Relaxed structures: amorphous Hf31Y29La26Si14 oxynitride with 19% N

A learned potential made each cell by melting and quenching, and DFT then relaxed it at 0 K.

A cell of the glass, with its volume free (Hf12La10N11O49Si5Y11), relaxed in r2SCAN+rVV10:
98
Lattice="11.1674 0 0 0 11.1674 0 0 0 11.1674" pbc="T T T"
Y 4.025 9.154 0.075
O 10.883 6.326 0.178
O 1.656 8.449 0.166
O 10.8 10.048 0.27
N 9.225 3.649 0.378
O 6.01 8.259 0.525
O 5.208 5.016 0.7
Hf 7.704 9.229 0.781
La 9.635 1.016 0.938
O 1.978 3.11 1.255
O 2.226 5.849 1.299
Y 0.22 4.573 1.456
Y 10.726 8.049 1.504
Hf 3.605 4.352 1.655
N 8.25 5.643 1.828
O 4.562 10.805 1.774
La 2.536 0.966 1.899
Hf 6.115 1.094 1.932
Si 8.556 3.958 1.982
N 7.686 10.939 1.977
O 4.447 2.519 2.284
O 0.161 0.869 2.447
N 7.354 2.796 2.368
O 3.763 8.237 2.448
N 8.718 8.455 2.442
La 6.032 6.686 2.461
O 0.14 6.332 2.932
O 1.052 8.829 2.947
Hf 2.144 7.1 3.018
O 9.819 3.746 3.074
N 3.833 5.208 3.475
Hf 4.407 9.801 3.7
Hf 7.955 9.829 3.733
O 6.13 8.772 3.751
O 2.666 11.017 3.899
Y 0.465 10.561 4.089
La 5.786 3.592 4.242
Y 9.247 6.456 4.156
N 5.568 0.473 4.347
O 6.77 5.767 4.541
N 9.457 10.894 4.695
La 9.445 2.088 4.821
O 2.325 6.997 5.007
O 8.316 8.306 5.178
Hf 2.902 5.069 5.403
O 0.771 1.627 5.496
O 1.052 4.289 5.614
O 4.1 9.189 5.611
La 3.22 1.118 5.729
O 10.736 7.722 5.754
Si 6.34 0.57 5.85
N 4.052 3.329 5.872
O 7.23 1.978 5.963
O 9.23 5.372 6.072
La 6.204 8.007 6.147
Hf 9.633 9.429 6.322
O 0.526 10.059 6.316
O 7.16 10.429 6.404
Si 0.751 2.976 6.523
La 2.151 8.367 6.955
O 10.363 2.796 7.07
O 5.199 0.695 7.195
O 3.434 5.578 7.263
Hf 10.291 6.548 7.366
La 7.499 4.642 7.584
O 6.171 6.496 7.728
N 1.807 2.62 7.79
O 2.794 10.917 7.786
Y 0.527 0.469 7.914
Hf 3.781 3.666 7.958
N 9.204 8.154 7.973
O 9.561 10.849 7.994
O 0.919 6.814 8.198
Si 4.145 0.278 8.531
La 7.224 0.591 8.847
O 5.587 3.881 8.764
O 9.513 5.341 8.9
O 7.996 2.667 9.102
O 3.916 1.744 9.187
O 0.647 9.684 9.173
Y 10.122 3.272 9.364
Hf 9.734 9.376 9.445
O 4.959 10.411 9.444
Y 5.077 6.044 9.589
O 3.223 4.527 9.828
O 3.599 7.586 9.758
O 0.018 1.399 9.964
O 7.185 5.522 10.058
Y 1.975 2.563 10.165
Y 1.72 6.251 10.17
O 0.648 4.2 10.351
O 8.331 10.501 10.424
Si 1.112 9.854 10.747
Y 6.71 3.478 10.852
Hf 8.895 5.913 10.944
O 8.98 8.003 10.868
O 2.278 10.96 10.971
O 6.35 1.369 11.14

A cell of the glass, with its volume free (Hf12La10N12O51Si6Y12), relaxed in r2SCAN+rVV10:
103
Lattice="11.5122 0 0 0 11.5122 0 0 0 11.5122" pbc="T T T"
La 5.421 2.847 0.34
O 11.042 0.421 0.423
O 4.596 0.791 0.389
O 9.184 9.364 0.395
Hf 11.218 5.715 0.627
O 3.575 9.509 0.581
Y 8.848 0.168 0.78
Si 10.447 8.444 0.829
O 4.814 7.081 1.018
Hf 8.455 4.166 1.104
O 7.79 2.323 1.232
Y 7.219 8.526 1.192
O 10.547 3.93 1.439
Si 4.03 8.399 1.622
O 0.131 9.267 1.556
N 10.028 7.126 1.905
Hf 5.22 11.09 1.861
Y 1.096 11.314 1.996
O 1.046 5.805 2.114
O 7.306 10.597 2.062
O 4.892 3.561 2.559
O 2.769 7.925 2.584
N 5.098 9.103 2.798
O 3.264 11.364 2.771
O 9.524 0.202 2.914
N 7.962 4.866 2.869
La 3.991 5.576 2.949
O 0.987 1.734 3.162
Y 0.571 3.87 3.165
Y 0.543 7.798 3.229
N 5.845 0.948 3.292
O 7.711 8.027 3.485
Hf 8.907 6.468 3.66
Hf 7.627 0.086 3.798
Y 6.791 3.164 3.874
O 0.795 10.117 4.035
O 2.497 4.292 4.097
Y 3.108 9.65 4.091
La 3.61 1.912 4.159
O 5.35 6.657 4.522
La 10.567 1.303 4.619
Hf 6.088 8.518 4.611
O 8.283 1.751 4.699
O 11.016 3.631 5.019
N 10.525 6.882 4.965
O 7.4 10.197 5.278
N 1.62 7.961 5.431
O 8.113 5.894 5.647
N 5.678 3.831 5.67
O 4.56 9.523 5.669
O 2.465 11.399 5.66
Si 0.142 7.421 6.122
Hf 0.938 10.001 6.11
O 3.032 2.69 6.273
Hf 6.11 5.666 6.295
O 5.301 0.783 6.388
La 2.334 4.973 6.374
O 11.269 0.111 6.548
O 6.441 7.855 6.619
Y 10.091 4.793 6.683
Y 8.731 7.895 6.797
O 4.153 6.07 6.942
N 10.989 8.755 7.084
Hf 6.814 11.078 7.085
O 0.385 6.176 7.204
Hf 3.822 11.182 7.168
Y 4.178 8.147 7.428
La 1.286 1.872 7.579
La 4.936 2.865 7.73
O 2.366 9.618 7.738
N 8.005 0.983 7.774
O 11.17 3.476 7.981
O 9.135 6.316 8.198
O 8.046 9.597 8.168
N 5.323 10.32 8.329
O 6.274 5.273 8.446
La 9.958 11.053 8.446
O 3.341 0.891 8.621
O 2.538 3.891 8.652
O 8.481 3.482 9.034
Si 7.828 1.936 9.154
La 0.807 8.001 9.158
N 0.189 1.05 9.4
O 4.792 8.067 9.476
O 6.284 2.141 9.642
Hf 7.983 5.477 9.608
O 2.653 6.41 9.584
Hf 6.537 9.089 9.597
Si 2.417 4.83 9.977
O 0.019 10.02 10.018
La 10.668 2.968 10.164
O 8.831 1.203 10.262
O 7.21 7.282 10.439
Y 3.983 10.909 10.414
Y 5.033 6.219 10.461
Si 0.486 11.484 10.639
O 0.955 4.736 10.747
O 3.702 4.446 10.956
O 9.505 5.156 10.993
O 11.143 7.531 11.115
O 6.863 4.753 11.339
N 6.189 10.011 11.301
O 1.941 11.417 11.324

A cell of the glass, with its volume free (Hf12La11N12O49Si5Y11), relaxed in r2SCAN+rVV10:
100
Lattice="11.3486 0 0 0 11.3486 0 0 0 11.3486" pbc="T T T"
Y 6.356 9.168 0.135
O 11.224 7.76 0.335
La 2.267 8.177 0.294
La 3.077 2.526 0.583
O 2.783 6.037 0.631
O 7.237 0.103 0.683
O 9.468 2.821 0.673
Y 5.11 6.009 0.662
N 5.416 2.034 0.922
O 9.812 10.204 0.898
N 6.872 4.502 1.043
O 9.443 5.921 1.308
Si 5.896 0.563 1.524
O 4.957 10.594 1.554
La 0.73 10.977 1.725
O 6.139 7.68 2.008
O 4.255 4.293 2.123
O 1.019 3.731 2.21
Y 10.128 4.181 2.344
La 9.807 8.011 2.305
O 2.381 9.352 2.343
Hf 6.049 3.377 2.409
La 8.87 0.347 2.522
O 2.391 1.165 2.572
O 10.947 1.38 2.783
Y 2.258 5.411 2.85
O 6.392 0.98 3.074
N 0.156 6.673 3.394
O 7.98 9.678 3.412
O 10.993 9.879 3.449
O 8.279 3.306 3.545
Y 3.859 10.703 3.492
Hf 1.064 2.344 3.719
Hf 6.806 8.109 3.799
O 2.987 6.871 4.247
Y 1.437 8.413 4.166
O 5.78 3.964 4.366
N 8.446 6.852 4.395
N 10.7 3.7 4.642
O 2.506 3.876 4.71
N 5.451 9.488 4.786
Si 9.181 2.932 4.901
O 9.069 1.277 5.019
O 2.185 10.342 5.07
N 3.95 1.05 5.168
Hf 4.264 3.029 5.204
Hf 10.513 6.451 5.187
La 6.859 0.011 5.387
Y 7.14 5.289 5.488
O 5.643 7.004 5.452
N 1.074 1.401 5.615
Si 2.459 0.439 5.826
O 11.036 8.374 5.794
La 10.611 10.814 5.811
Si 5.12 8.474 6.086
O 8.51 3.609 6.284
O 0.964 6.064 6.3
La 3.334 5.926 6.387
La 0.672 3.581 6.752
O 3.612 8.429 6.754
O 8.421 10.299 7.045
N 4.825 3.586 7.053
O 9.615 6.19 7.075
O 5.867 0.332 7.247
O 2.767 0.193 7.419
O 5.956 8.588 7.529
O 7.033 5.544 7.68
La 1.01 8.165 7.74
O 0.323 10.621 7.864
O 2.372 4.315 8.04
La 8.354 8.066 8.048
Y 4.364 1.541 8.117
Hf 9.015 4.613 8.16
O 10.498 3.323 8.47
O 3.403 6.769 8.71
Hf 5.908 4.187 8.775
Y 7.193 11.243 8.833
Hf 4.359 8.623 8.931
N 10.508 8.567 9.238
Hf 1.738 11.218 9.198
O 6.131 2.166 9.256
O 2.503 9.388 9.463
N 7.828 4.111 9.71
O 0.955 6.597 9.687
O 5.405 10.174 9.716
O 9.021 0.843 9.844
Hf 2.462 5.165 9.795
O 9.73 6.044 9.828
O 3.049 1.252 9.883
O 8.058 9.545 9.957
O 4.474 4.61 10.173
Si 10.852 7.214 10.189
Hf 9.969 10.39 10.279
Y 10.849 2.383 10.419
O 1.419 3.638 10.635
N 0.378 0.243 10.691
O 6.955 7.008 10.768
O 4.506 7.988 10.881
Y 7.467 2.353 11.032
Hf 8.16 5.548 11.205

A cell of the glass, with its volume free (Hf12La10N12O51Si6Y12), relaxed in r2SCAN+rVV10:
103
Lattice="11.4052 0 0 0 11.4052 0 0 0 11.4052" pbc="T T T"
O 1.479 1.763 0.006
O 7.92 8.692 0.009
O 9.269 2.545 0.091
Y 0.59 11.147 0.439
Si 5.019 5.863 0.552
Si 6.362 8.478 0.598
O 6.834 1.983 0.855
N 6.346 6.859 0.918
O 10.036 10.284 0.917
Hf 8.855 0.7 0.995
Hf 11.189 3.074 1.031
Hf 3.186 1.673 1.234
O 1.708 6.106 1.307
N 10.621 7.379 1.265
Hf 9.159 5.77 1.394
N 4.724 0.147 1.807
O 7.367 4.446 1.805
O 10.724 1.242 1.873
O 6.341 9.246 2.042
O 2.004 0.237 2.098
O 4.515 5.61 2.101
Si 0.764 7.21 2.055
O 1.582 3.016 2.173
N 10.356 4.486 2.198
O 4.292 3.036 2.272
O 1.458 8.698 2.373
La 8.848 9.037 2.468
Hf 6.196 2.944 2.627
Si 6.028 10.828 2.648
N 7.679 11.346 2.553
Y 3.132 10.083 2.983
Hf 6.355 6.187 3.062
O 8.352 6.658 3.087
La 2.47 4.789 3.17
O 0.637 6.682 3.624
Y 0.778 1.391 3.95
O 6.186 4.511 4.129
N 5.262 10.462 4.145
O 5.681 7.645 4.211
O 6.317 1.87 4.3
O 2.863 2.048 4.632
La 10.246 5.347 4.573
La 0.189 8.953 4.74
O 9.334 9.326 4.683
O 1.921 10.664 4.677
Hf 4.601 1.254 5.119
N 0.22 3.399 5.105
Si 5.492 9.038 5.104
La 8.095 11.382 5.216
N 10.466 0.686 5.362
O 4.021 8.709 5.86
O 2.499 5.931 5.952
O 10.474 7.241 6.103
Hf 10.044 2.513 6.167
O 8.913 4.302 6.15
Y 6.641 3.834 6.269
N 6.678 9.28 6.258
O 7.967 1.909 6.546
O 4.727 2.602 6.607
La 2.251 3.594 6.564
O 4.661 11.387 6.612
Y 2.66 10.464 6.833
Hf 4.057 6.865 6.96
Y 8.616 8.442 7.029
O 0.917 9.114 6.995
N 5.482 5.537 7.256
Y 0.799 6.832 7.387
O 8.798 10.782 7.502
O 1.865 1.06 7.613
La 10.998 11 7.807
O 0.569 4.703 7.902
Hf 5.624 10.022 7.997
O 10.294 2.218 8.131
O 8.454 6.607 8.186
O 4.979 8.055 8.421
O 2.683 6.933 8.524
Y 4.023 1.451 8.591
Y 8.149 1.279 8.674
O 6.076 0.499 8.846
La 9.788 4.812 8.826
N 3.72 10.447 8.857
O 2.732 3.344 8.964
O 7.248 9.163 8.998
O 7.563 3.402 9.186
La 6.478 6.402 9.194
Y 0.813 2.213 9.371
O 9.736 9.202 9.542
O 0.01 6.776 9.569
O 11.244 0.308 9.892
Y 3.372 8.61 9.968
Si 8.282 9.728 10.124
La 2.047 5.249 10.155
O 0.096 3.971 10.627
N 8.055 11.305 10.642
Hf 10.969 8.221 10.792
O 4.125 1.571 10.851
O 8.613 5.314 10.903
O 1.271 9.138 10.865
O 3.962 6.577 10.972
Y 5.716 0.163 11.111
O 5.61 4.592 11.097
O 5.276 9.246 11.101
Hf 7.469 3.625 11.174

A cell of the glass, with its volume free (Hf12La10N11O49Si5Y11), relaxed in r2SCAN+rVV10:
98
Lattice="11.2233 0 0 0 11.2233 0 0 0 11.2233" pbc="T T T"
Y 0.281 6.514 0.051
Hf 8.045 4.139 0.173
Y 0.794 3.327 0.619
O 4.472 4.652 0.853
O 6.575 8.233 0.857
La 8.058 0.83 1.003
O 2.65 2.162 1.035
Hf 4.731 2.588 1
O 7.837 6.004 0.959
O 4.041 9.166 1.146
O 10.392 1.792 1.236
Y 3.46 6.598 1.179
Si 2.402 9.473 1.186
O 1.676 7.994 1.356
Y 8.724 8.22 1.535
N 7.022 3.191 1.711
O 9.847 10.089 1.651
O 1.806 5.269 1.854
O 6.526 10.597 1.917
O 10.329 6.747 2.179
O 10.811 4.05 2.587
O 2.162 10.303 2.562
Hf 5.691 8.981 2.662
N 4.675 1.75 2.884
Y 2.558 1.232 2.999
O 4.632 7.108 2.952
Si 10.202 5.474 3.147
La 6.547 5.596 3.123
Hf 10.265 2.073 3.213
O 7.374 8.037 3.396
La 0.061 9.576 3.465
O 8.448 1.354 3.579
Hf 6.456 2.229 3.59
O 0.317 0.751 3.911
Hf 1.711 4.855 3.858
O 8.792 5.17 3.87
N 2.078 2.979 4.38
O 11.157 5.7 4.503
O 5.043 9.47 4.46
O 6.072 3.903 4.556
O 10.118 2.89 5.07
Y 4.172 7.436 5.144
O 9.791 9.119 5.098
N 2.852 5.646 5.302
O 6.368 1.327 5.409
O 6.056 6.556 5.519
Y 7.802 8.226 5.573
O 0.951 9.848 5.736
La 4.048 3.585 5.935
Hf 9.724 4.782 5.876
Y 8.483 1.512 6.049
Y 0.848 2.091 6.083
La 5.169 10.912 6.278
O 8.713 6.382 6.412
O 2.799 0.341 6.583
O 8.229 10.542 6.551
O 3.26 8.904 6.73
Hf 10.364 10.136 6.842
Si 2.097 10.085 6.856
O 8.493 3.606 7.037
O 0.001 4.278 7.087
O 6.205 8.917 7.111
N 10.379 0.955 7.268
La 6.822 5.262 7.425
O 2.353 3 7.525
O 5.628 3.203 7.691
La 1.692 5.72 7.896
O 4.255 5.802 8.068
O 6.422 0.438 8.349
N 9.494 8.99 8.318
N 1.249 10.147 8.338
Y 4.499 8.032 8.534
Hf 7.574 9.916 8.455
La 10.151 3.014 8.874
O 10.943 6.551 8.913
O 8.227 6.679 9.147
La 2.583 1.36 9.221
Si 9.656 7.534 9.22
O 3.83 10.055 9.348
Hf 6.261 2.205 9.367
O 2.379 7.865 9.433
O 6.376 8.629 9.556
Si 2.236 9.486 9.569
Hf 4.31 4.838 9.936
O 0.648 2.095 10.015
O 4.245 2.844 9.962
O 8.18 2.442 10.126
N 6.515 4.692 10.054
O 2.206 5.127 10.218
O 8.062 10.584 10.35
O 4.735 6.825 10.522
La 10.547 10.36 10.52
Hf 6.776 6.834 10.613
N 9.936 8.032 10.838
O 10.162 4.478 10.991
N 1.748 10.187 11.03
Y 5.601 10.21 10.999
N 5.741 1.181 11.093

A cell of the glass, with its volume free (Hf12La9N12O48Si6Y11), relaxed in r2SCAN+rVV10:
98
Lattice="11.1747 0 0 0 11.1747 0 0 0 11.1747" pbc="T T T"
Hf 7.224 3.38 0.079
La 1.673 8.167 0.09
O 8.831 1.546 0.226
Y 10.195 5.204 0.444
O 2.986 3.78 0.553
O 3.914 8.571 0.808
O 10.947 3.097 0.852
N 1.216 5.872 1.046
Hf 9.189 8.317 0.979
Y 7.149 0.011 1.099
O 7.134 7.759 1.119
O 11.004 9.388 1.122
N 6.143 2.074 1.189
Si 9.598 2.433 1.423
La 4.71 5.872 1.457
N 8.6 3.794 1.777
O 3.619 1.254 1.901
O 9.957 6.772 2.085
La 1.519 2.406 2.157
N 8.596 9.844 2.336
Y 3.46 10.219 2.308
O 10.047 1.403 2.594
Hf 10.478 10.578 2.686
Hf 5.065 2.385 2.846
O 1.986 8.225 2.818
O 1.394 0.092 2.874
O 5.697 10.503 2.949
O 4.26 4.161 2.958
Hf 0.798 6.364 2.99
O 6.968 5.74 3.108
Si 7.869 4.384 3.203
Y 6.901 8.326 3.262
O 0.516 4.379 3.515
O 4.842 7.411 3.542
O 6.751 3.267 3.755
N 2.412 6.01 4.386
Hf 3.115 7.848 4.502
O 8.797 4.397 4.565
O 10.98 7.261 4.57
O 3.532 10.125 4.575
O 4.772 1.667 4.696
N 10.69 10.173 4.713
O 8.339 8.129 4.797
La 5.176 5.252 4.959
Hf 5.435 10.96 5.008
Y 1.565 0.074 5.104
O 2 2.287 5.118
Hf 1.589 4.309 5.23
O 7.356 0.514 5.325
Si 0.025 8.676 5.336
Y 9.12 6.35 5.575
Y 7.671 2.607 5.672
O 1.612 8.825 5.741
O 6.292 9.291 5.741
Y 8.579 9.935 5.966
O 3.392 4.419 6.267
O 6.937 6.21 6.349
O 4.175 7.454 6.408
O 10.269 8.455 6.644
Y 3.859 2.342 6.666
O 5.931 3.468 6.652
O 0.635 4.848 6.877
O 4.658 0.292 6.971
Hf 6.06 7.842 7.181
O 1.596 0.065 7.414
O 8.915 3.079 7.407
O 9.411 5.838 7.749
La 3.012 9.392 7.734
La 2.919 5.688 8.195
O 8.104 8.607 8.168
N 8.364 0.088 8.259
Hf 10.475 4.165 8.339
La 7.067 4.808 8.415
O 5.293 9.284 8.438
Y 6.143 0.2 8.601
Y 10.584 7.548 8.553
O 2.872 2.899 8.67
O 5.535 6.62 8.727
O 1.595 7.516 8.654
N 11.094 2.137 8.768
Si 8.744 9.85 9.097
Hf 0.767 0.122 9.234
Hf 8.833 1.943 9.181
O 10.406 9.795 9.234
N 6.765 2.29 9.449
Si 1.401 2.733 9.539
N 1.033 4.452 9.811
O 2.166 9.979 9.793
N 8.989 4.04 9.937
O 3.227 6.068 10.549
N 1.725 1.434 10.601
O 10.026 7.209 10.589
La 5.72 8.373 10.554
O 8.133 9.667 10.612
O 5.539 10.878 10.719
La 4.137 1.763 10.78
O 6.102 4.959 11.041
Si 2.083 4.99 11.102
